Relaxed structures from a DFT study of Sc(Me-amd) adsorbed on Al/Sc-terminated Al3Sc(111)

They can include metastable forms and reference structures, such as a clean host or a free molecule. Learned potentials proposed many of the starting structures, and made any amorphous part.

A slab (Al48C4H9N2Sc17), relaxed in rev-vdW-DF2 with the first 32 atoms held:
80
Lattice="11.5808 0 0 -5.7904 10.0292 0 0 0 25" pbc="T T F"
Sc 0 0 6
Al 2.895 0 6
Sc 5.79 0 6
Al 8.686 0 6
Al -1.448 2.507 6
Al 1.448 2.507 6
Al 4.343 2.507 6
Al 7.238 2.507 6
Sc -2.895 5.015 6
Al 0 5.015 6
Sc 2.895 5.015 6
Al 5.79 5.015 6
Al -4.343 7.522 6
Al -1.448 7.522 6
Al 1.448 7.522 6
Al 4.343 7.522 6
Al 1.448 0.836 8.364
Al 4.343 0.836 8.364
Al 7.238 0.836 8.364
Al 10.133 0.836 8.364
Sc 0 3.343 8.364
Al 2.895 3.343 8.364
Sc 5.79 3.343 8.364
Al 8.686 3.343 8.364
Al -1.448 5.85 8.364
Al 1.448 5.85 8.364
Al 4.343 5.85 8.364
Al 7.238 5.85 8.364
Sc -2.895 8.358 8.364
Al 0 8.358 8.364
Sc 2.895 8.358 8.364
Al 5.79 8.358 8.364
Sc 2.887 1.672 10.717
Sc 8.689 1.669 10.71
Sc -0.004 6.688 10.714
Sc 5.786 6.692 10.719
Al -0.001 1.706 10.771
Al 5.784 1.69 10.752
Al -1.426 4.174 10.768
Al 1.414 4.169 10.777
Al 4.358 4.17 10.757
Al 7.218 4.174 10.752
Al -2.896 6.718 10.777
Al 2.886 6.72 10.777
Al -4.32 9.18 10.768
Al -1.474 9.178 10.778
Al 1.462 9.177 10.769
Al 4.312 9.176 10.771
Sc 5.793 0.02 13.094
Al 7.304 2.47 13.121
Sc 2.91 5.006 13.083
Sc 8.67 5.003 13.086
Sc -5.788 10.028 13.059
Al -1.407 2.521 13.217
Al 4.276 2.478 13.155
Al 5.783 5.084 13.162
Al -4.318 7.543 13.246
Al -2.903 9.996 13.243
Al 2.904 9.987 13.216
Al 1.42 2.515 13.255
Al -0.005 4.998 13.252
Al -1.455 7.525 13.261
Al 1.459 7.533 13.25
Al 4.322 7.542 13.256
Sc 5.88 3.278 15.411
H 1.071 9.742 16.037
H -2.082 3.963 16.17
H 9.242 1.207 16.368
H -0.66 9.99 16.407
H -3.087 5.386 16.552
C 6.152 0.218 16.724
N 6.295 1.662 16.712
N 7.48 3.578 16.762
C 8.708 4.348 16.843
C 7.481 2.246 16.963
C 8.719 1.473 17.306
H 0.511 9.824 17.733
H 8.481 0.541 17.832
H 9.409 2.069 17.916
H -2.468 4.37 17.871

A slab (Al48C4H9N2Sc17), relaxed in rev-vdW-DF2 with the first 32 atoms held:
80
Lattice="11.5808 0 0 -5.7904 10.0292 0 0 0 25" pbc="T T F"
Sc 0 0 6
Al 2.895 0 6
Sc 5.79 0 6
Al 8.686 0 6
Al -1.448 2.507 6
Al 1.448 2.507 6
Al 4.343 2.507 6
Al 7.238 2.507 6
Sc -2.895 5.015 6
Al 0 5.015 6
Sc 2.895 5.015 6
Al 5.79 5.015 6
Al -4.343 7.522 6
Al -1.448 7.522 6
Al 1.448 7.522 6
Al 4.343 7.522 6
Al 1.448 0.836 8.364
Al 4.343 0.836 8.364
Al 7.238 0.836 8.364
Al 10.133 0.836 8.364
Sc 0 3.343 8.364
Al 2.895 3.343 8.364
Sc 5.79 3.343 8.364
Al 8.686 3.343 8.364
Al -1.448 5.85 8.364
Al 1.448 5.85 8.364
Al 4.343 5.85 8.364
Al 7.238 5.85 8.364
Sc -2.895 8.358 8.364
Al 0 8.358 8.364
Sc 2.895 8.358 8.364
Al 5.79 8.358 8.364
Sc 2.892 1.679 10.71
Sc 8.682 1.674 10.714
Sc 0.003 6.684 10.717
Sc 5.784 6.686 10.719
Al -0.01 1.703 10.774
Al 5.793 1.701 10.772
Al -1.429 4.163 10.77
Al 1.416 4.165 10.771
Al 4.367 4.168 10.768
Al 7.211 4.162 10.773
Al -2.898 6.71 10.757
Al 2.893 6.721 10.772
Al -4.332 9.185 10.753
Al -1.464 9.185 10.752
Al 1.469 9.187 10.775
Al 4.31 9.184 10.781
Al 2.889 0.071 13.114
Sc -2.896 5.031 13.079
Sc 2.893 5.021 13.059
Sc -5.772 10.024 13.089
Sc -0.019 10.024 13.093
Al 1.426 2.538 13.23
Al 4.365 2.542 13.221
Al -0.002 4.978 13.24
Al 5.781 4.984 13.247
Al -1.381 7.479 13.165
Al 1.481 7.544 13.24
Al 7.177 7.49 13.162
Al -1.438 2.522 13.253
Al 7.229 2.517 13.254
Al 4.315 7.534 13.258
Al 2.89 10.02 13.259
Sc -2.9 8.493 15.412
H 5.521 1.065 16.026
H 0.52 1.273 16.232
H 2.981 2.407 16.419
H 0.368 9.465 16.39
H 5.571 9.722 16.597
C 5.435 0.198 16.712
N -1.683 9.642 16.709
N -3.934 9.726 16.784
C 0.583 0.385 16.891
C 3.017 0.353 16.98
C 3.076 1.807 17.343
H 5.737 0.535 17.72
H 4.029 2.069 17.817
H 0.378 0.71 17.927
H 2.249 2.087 18.008

A slab (Al48C4H9N2Sc17), relaxed in rev-vdW-DF2 with the first 32 atoms held:
80
Lattice="11.5808 0 0 -5.7904 10.0292 0 0 0 25" pbc="T T F"
Sc 0 0 6
Al 2.895 0 6
Sc 5.79 0 6
Al 8.686 0 6
Al -1.448 2.507 6
Al 1.448 2.507 6
Al 4.343 2.507 6
Al 7.238 2.507 6
Sc -2.895 5.015 6
Al 0 5.015 6
Sc 2.895 5.015 6
Al 5.79 5.015 6
Al -4.343 7.522 6
Al -1.448 7.522 6
Al 1.448 7.522 6
Al 4.343 7.522 6
Al 1.448 0.836 8.364
Al 4.343 0.836 8.364
Al 7.238 0.836 8.364
Al 10.133 0.836 8.364
Sc 0 3.343 8.364
Al 2.895 3.343 8.364
Sc 5.79 3.343 8.364
Al 8.686 3.343 8.364
Al -1.448 5.85 8.364
Al 1.448 5.85 8.364
Al 4.343 5.85 8.364
Al 7.238 5.85 8.364
Sc -2.895 8.358 8.364
Al 0 8.358 8.364
Sc 2.895 8.358 8.364
Al 5.79 8.358 8.364
Sc 2.877 1.672 10.689
Sc 8.701 1.666 10.684
Sc -0.002 6.687 10.708
Sc 5.787 6.677 10.747
Al 0 1.707 10.763
Al 5.784 1.669 10.76
Al -1.423 4.176 10.756
Al 1.414 4.173 10.771
Al 4.361 4.169 10.768
Al 7.214 4.173 10.751
Al -2.892 6.728 10.779
Al 2.886 6.725 10.79
Al -4.323 9.174 10.763
Al -1.453 9.19 10.804
Al 1.446 9.186 10.809
Al 4.313 9.167 10.772
Al 7.344 2.498 13.032
Al 4.235 2.503 13.082
Sc -2.896 5.016 13.066
Sc 2.896 5.018 13.091
Sc 5.789 10.027 13.052
Al -1.401 2.533 13.192
Al 1.417 2.516 13.247
Al -1.453 7.53 13.24
Al -2.936 10.001 13.166
Al 2.927 9.987 13.179
Sc 5.791 0.084 13.303
Al -0.008 5.005 13.253
Al 5.787 5.013 13.291
Al -4.316 7.534 13.26
Al 1.445 7.544 13.271
Al 4.325 7.529 13.274
Sc 5.903 2.723 15.327
N 5.753 0.571 15.767
H -2.023 9.933 15.902
H 9.622 1.461 16.206
H -0.843 8.653 16.224
C 6.973 0.608 16.4
N 7.541 1.802 16.404
C -1.053 9.725 16.376
H 1.302 8.505 16.709
H 2.867 9.357 16.732
H 9.155 3.058 16.824
C 8.905 1.99 16.862
C 1.809 9.424 17.026
H -1.149 9.915 17.461
H 9.046 1.632 17.896
H 1.773 9.494 18.126

A slab (Al48C4H9N2Sc17), relaxed in rev-vdW-DF2 with the first 32 atoms held:
80
Lattice="11.5808 0 0 -5.7904 10.0292 0 0 0 25" pbc="T T F"
Sc 0 0 6
Al 2.895 0 6
Sc 5.79 0 6
Al 8.686 0 6
Al -1.448 2.507 6
Al 1.448 2.507 6
Al 4.343 2.507 6
Al 7.238 2.507 6
Sc -2.895 5.015 6
Al 0 5.015 6
Sc 2.895 5.015 6
Al 5.79 5.015 6
Al -4.343 7.522 6
Al -1.448 7.522 6
Al 1.448 7.522 6
Al 4.343 7.522 6
Al 1.448 0.836 8.364
Al 4.343 0.836 8.364
Al 7.238 0.836 8.364
Al 10.133 0.836 8.364
Sc 0 3.343 8.364
Al 2.895 3.343 8.364
Sc 5.79 3.343 8.364
Al 8.686 3.343 8.364
Al -1.448 5.85 8.364
Al 1.448 5.85 8.364
Al 4.343 5.85 8.364
Al 7.238 5.85 8.364
Sc -2.895 8.358 8.364
Al 0 8.358 8.364
Sc 2.895 8.358 8.364
Al 5.79 8.358 8.364
Sc 2.888 1.675 10.707
Sc 8.686 1.676 10.703
Sc -0.004 6.684 10.703
Sc 5.79 6.686 10.718
Al -0.004 1.699 10.793
Al 5.786 1.71 10.77
Al -1.433 4.17 10.785
Al 1.422 4.168 10.793
Al 4.351 4.163 10.766
Al 7.221 4.16 10.767
Al -2.888 6.71 10.767
Al 2.882 6.707 10.764
Al -4.325 9.194 10.767
Al -1.483 9.178 10.77
Al 1.472 9.179 10.765
Al 4.318 9.194 10.764
Sc 5.785 0.003 13.049
Al 5.792 4.88 13.132
Sc 2.917 5.031 13.105
Sc 8.663 5.028 13.097
Al -4.225 7.588 13.132
Al 4.222 7.591 13.108
Sc 5.787 10.002 13.107
Al 8.657 0.012 13.226
Al -1.433 2.524 13.249
Al -0.006 4.994 13.25
Al 1.423 7.54 13.227
Al 2.902 0.01 13.254
Al 1.434 2.515 13.267
Al 4.338 2.496 13.254
Al 7.242 2.482 13.258
Al -1.424 7.531 13.258
Sc 5.712 6.731 15.325
H 10.442 0.216 16.097
H 2.137 5.917 16.119
H 0.605 0.001 16.424
H 2.342 8.714 16.409
H 3.189 4.513 16.452
N 4.15 6.344 16.704
N 5.281 8.29 16.694
C 2.947 5.536 16.774
C 5.387 9.736 16.752
C 4.116 7.667 16.949
C 2.864 8.398 17.332
H 11.039 0.092 17.778
H 2.55 5.473 17.802
H 2.18 7.757 17.901
H 3.087 9.3 17.915

A slab (Al48C4H9N2Sc17), relaxed in rev-vdW-DF2 with the first 32 atoms held:
80
Lattice="11.5808 0 0 -5.7904 10.0292 0 0 0 25" pbc="T T F"
Sc 0 0 6
Al 2.895 0 6
Sc 5.79 0 6
Al 8.686 0 6
Al -1.448 2.507 6
Al 1.448 2.507 6
Al 4.343 2.507 6
Al 7.238 2.507 6
Sc -2.895 5.015 6
Al 0 5.015 6
Sc 2.895 5.015 6
Al 5.79 5.015 6
Al -4.343 7.522 6
Al -1.448 7.522 6
Al 1.448 7.522 6
Al 4.343 7.522 6
Al 1.448 0.836 8.364
Al 4.343 0.836 8.364
Al 7.238 0.836 8.364
Al 10.133 0.836 8.364
Sc 0 3.343 8.364
Al 2.895 3.343 8.364
Sc 5.79 3.343 8.364
Al 8.686 3.343 8.364
Al -1.448 5.85 8.364
Al 1.448 5.85 8.364
Al 4.343 5.85 8.364
Al 7.238 5.85 8.364
Sc -2.895 8.358 8.364
Al 0 8.358 8.364
Sc 2.895 8.358 8.364
Al 5.79 8.358 8.364
Sc 2.892 1.667 10.706
Sc 8.683 1.675 10.718
Sc -0.007 6.688 10.703
Sc 5.791 6.688 10.703
Al 0.007 1.694 10.766
Al 5.778 1.694 10.77
Al -1.428 4.178 10.767
Al 1.414 4.16 10.769
Al 4.367 4.162 10.765
Al 7.209 4.177 10.769
Al -2.899 6.714 10.79
Al 2.892 6.724 10.77
Al -4.327 9.184 10.787
Al -1.474 9.183 10.793
Al 1.453 9.179 10.761
Al 4.329 9.177 10.761
Sc 2.894 5.01 13.049
Sc 5.814 0.011 13.11
Sc 11.552 0.012 13.104
Al -1.336 2.582 13.136
Al 7.125 2.579 13.14
Sc 8.685 4.993 13.095
Al 2.892 9.886 13.099
Al 4.325 2.521 13.246
Al 5.767 5.022 13.247
Al 1.444 7.5 13.228
Al 4.347 7.489 13.236
Al 1.469 2.512 13.259
Al 0.011 5.024 13.253
Al -4.328 7.537 13.251
Al -1.462 7.527 13.257
Al -2.903 10.006 13.258
Sc 8.696 1.553 15.324
H 0.299 8.983 16.012
H 5.306 8.822 16.181
H 5.442 0.587 16.349
H 2.684 7.674 16.397
H 0.237 0.387 16.53
N 7.495 0.429 16.662
N 9.744 0.358 16.727
C 0.382 9.864 16.681
C 5.236 9.716 16.832
C 2.8 9.728 16.942
C 2.738 8.279 17.322
H 0.086 9.541 17.695
H 3.631 7.966 17.875
H 1.843 8.058 17.916
H 5.453 9.402 17.869
